Relaxed surfaces of GaIn4As4Sb (I-4)

Miller indices refer to the conventional cell with roughly a = 9.6 Å, c = 6.1 Å. A slab's termination, or an adsorbate's site, needn't be the most stable one. Unless it was free, the lattice is the bulk crystal's, which may come from another functional.

A (120) slab (20 As, 5 Ga, 20 In and 5 Sb atoms), relaxed in r2SCAN:
50
Lattice="6.1081 0 0 0 21.5708 0 0 0 23.2289" pbc="T T F"
Sb 4.658 21.55 6.85
As 4.728 4.319 7.038
As 4.61 8.876 7.072
As 4.505 12.807 7.06
As 4.782 17.187 7.247
In 3.298 2.258 7.746
In 3.524 6.56 7.66
Ga 3.367 10.804 7.848
In 3.395 15.054 7.846
In 3.306 19.278 7.793
In 6.048 12.954 9.23
Sb 1.376 6.477 9.419
In 5.906 8.788 9.393
As 1.5 10.819 9.401
As 1.305 15.224 9.421
Ga 5.954 17.241 9.419
In 5.991 21.554 9.381
In 5.867 4.179 9.452
As 1.296 19.279 9.472
As 1.451 2.13 9.601
As 4.389 0.135 11.546
As 4.569 17.259 11.512
In 3.002 19.421 11.525
Ga 2.913 2.157 11.614
Sb 4.545 12.942 11.614
In 2.877 15.196 11.56
As 4.389 4.179 11.682
In 3.002 6.464 11.704
As 4.569 8.626 11.717
In 2.877 10.689 11.669
As 1.451 2.184 13.628
In 5.867 0.135 13.777
In 5.991 4.331 13.848
As 1.296 6.606 13.757
Ga 5.954 8.644 13.81
As 1.305 10.661 13.808
As 1.5 15.066 13.828
In 5.906 17.097 13.836
Sb 1.376 19.408 13.81
In 6.048 12.931 13.999
In 3.306 6.607 15.436
In 3.395 10.831 15.383
Ga 3.367 15.081 15.381
In 3.298 2.057 15.483
In 3.524 19.325 15.569
As 4.782 8.698 15.982
As 4.505 13.078 16.169
As 4.61 17.009 16.157
As 4.728 21.566 16.191
Sb 4.658 4.335 16.378

A (312) slab (20 As, 5 Ga, 20 In and 5 Sb atoms), relaxed in r2SCAN with the first 10 atoms held:
50
Lattice="7.4738 0 0 2.4818 17.6192 0 0 0 23.2329" pbc="T T F"
As 2.417 4.35 11.487
In 7.398 10.52 11.491
Sb 4.985 0.877 11.618
In 4.988 3.673 11.618
As 4.982 11.608 11.619
Ga 4.978 14.091 11.618
As 2.635 14.917 11.62
In 2.628 17.562 11.621
In 2.415 6.991 11.741
As 7.395 7.871 11.746
Sb 2.343 14.848 6.894
As 4.8 0.805 6.968
As 7.272 7.995 7.098
As 5.073 11.275 7.094
As 2.216 4.182 7.226
In 2.007 6.751 7.695
In 9.597 17.515 7.747
In 4.608 3.267 7.829
Ga 7.177 10.313 7.849
In 4.789 13.774 7.777
In 3.699 -0.001 9.255
Ga 1.256 3.523 9.407
As 6.379 4.365 9.441
In 6.392 7.012 9.42
In 3.799 10.726 9.38
As 8.704 11.441 9.359
In 8.729 14.117 9.436
As 1.264 1.029 9.466
Sb 3.761 7.938 9.477
As 6.202 14.969 9.625
As 6.173 14.942 13.65
As 6.274 4.572 13.741
In 1.265 3.541 13.772
Ga 6.246 7.062 13.842
As 3.889 7.886 13.793
In 3.883 10.554 13.843
Sb 8.721 11.465 13.789
In 8.743 14.266 13.836
As 1.239 0.87 13.855
In 6.209 17.572 13.976
In 4.798 3.222 15.445
In 4.583 13.861 15.436
Ga 9.643 17.389 15.354
In 2.155 6.868 15.478
In 6.973 10.263 15.578
As 7.199 7.702 16.032
As 2.35 15.097 16.119
As 5.076 0.707 16.153
Sb 2.337 4.215 16.339
As 4.718 11.367 16.251

A (110) slab (16 As, 4 Ga, 16 In and 4 Sb atoms), relaxed in r2SCAN:
40
Lattice="6.1081 0 0 0 13.6426 0 0 0 27.9826" pbc="T T F"
In 2.67 0.306 7.237
Sb 0.818 11.007 7.396
As 1.796 6.238 8.469
In 0.318 8.425 8.524
As 5.068 12.615 8.538
In 3.055 11.024 9.369
As 1.484 1.84 9.636
In 0.433 4.303 9.631
As 4.345 8.783 10.063
Ga 2.986 6.78 10.576
Ga 0.059 13.589 10.552
As 4.458 4.846 11.162
As 1.498 11.757 11.381
In 3.115 2.571 11.616
In 0.028 9.596 11.925
As 4.672 0.593 12.426
As 1.544 7.473 12.509
In 5.953 5.57 13.267
In 3.029 12.384 13.405
Sb 1.562 3.414 13.811
Sb 4.616 10.229 14.172
In 6.083 1.258 14.577
In 2.899 8.072 14.715
As 4.598 6.17 15.474
As 1.617 13.049 15.557
In 3.082 4.047 16.058
In 0.061 11.072 16.366
As 4.552 1.886 16.601
As 1.404 8.796 16.821
Ga 3.113 0.054 17.43
Ga 6.041 6.863 17.406
As 1.291 4.859 17.919
As 4.538 11.802 18.347
In 3.487 9.34 18.352
In 0.001 2.619 18.614
As 2.014 1.027 19.445
In 3.372 5.218 19.458
As 4.85 7.404 19.513
Sb 3.872 2.635 20.587
In 5.724 13.337 20.745

A (100) slab (12 As, 3 Ga, 12 In and 3 Sb atoms), relaxed in r2SCAN:
30
Lattice="6.1081 0 0 0 9.6468 0 0 0 29.5459" pbc="T T F"
As 4.23 5.802 8.088
In 6.102 4.197 8.432
As 1.908 2.742 9.083
In 5.754 7.497 9.468
Sb 4.383 0.242 9.555
Ga 3.042 4.73 10.066
In 0.1 1.903 10.943
As 1.673 6.654 10.906
As 4.576 3.881 11.825
In 3.1 8.757 11.834
In 6.069 5.846 12.795
As 1.484 0.89 12.955
In 3.192 2.737 13.784
As 4.697 7.883 13.807
Ga 0.052 0 14.773
Sb 1.619 4.823 14.773
As 4.697 1.764 15.739
In 3.192 6.91 15.762
As 1.484 8.756 16.591
In 6.069 3.801 16.75
In 3.1 0.89 17.711
As 4.576 5.765 17.721
As 1.673 2.993 18.64
In 0.1 7.743 18.603
Ga 3.042 4.916 19.48
Sb 4.383 9.405 19.991
In 5.754 2.15 20.078
As 1.908 6.905 20.463
In 6.102 5.45 21.114
As 4.23 3.845 21.458
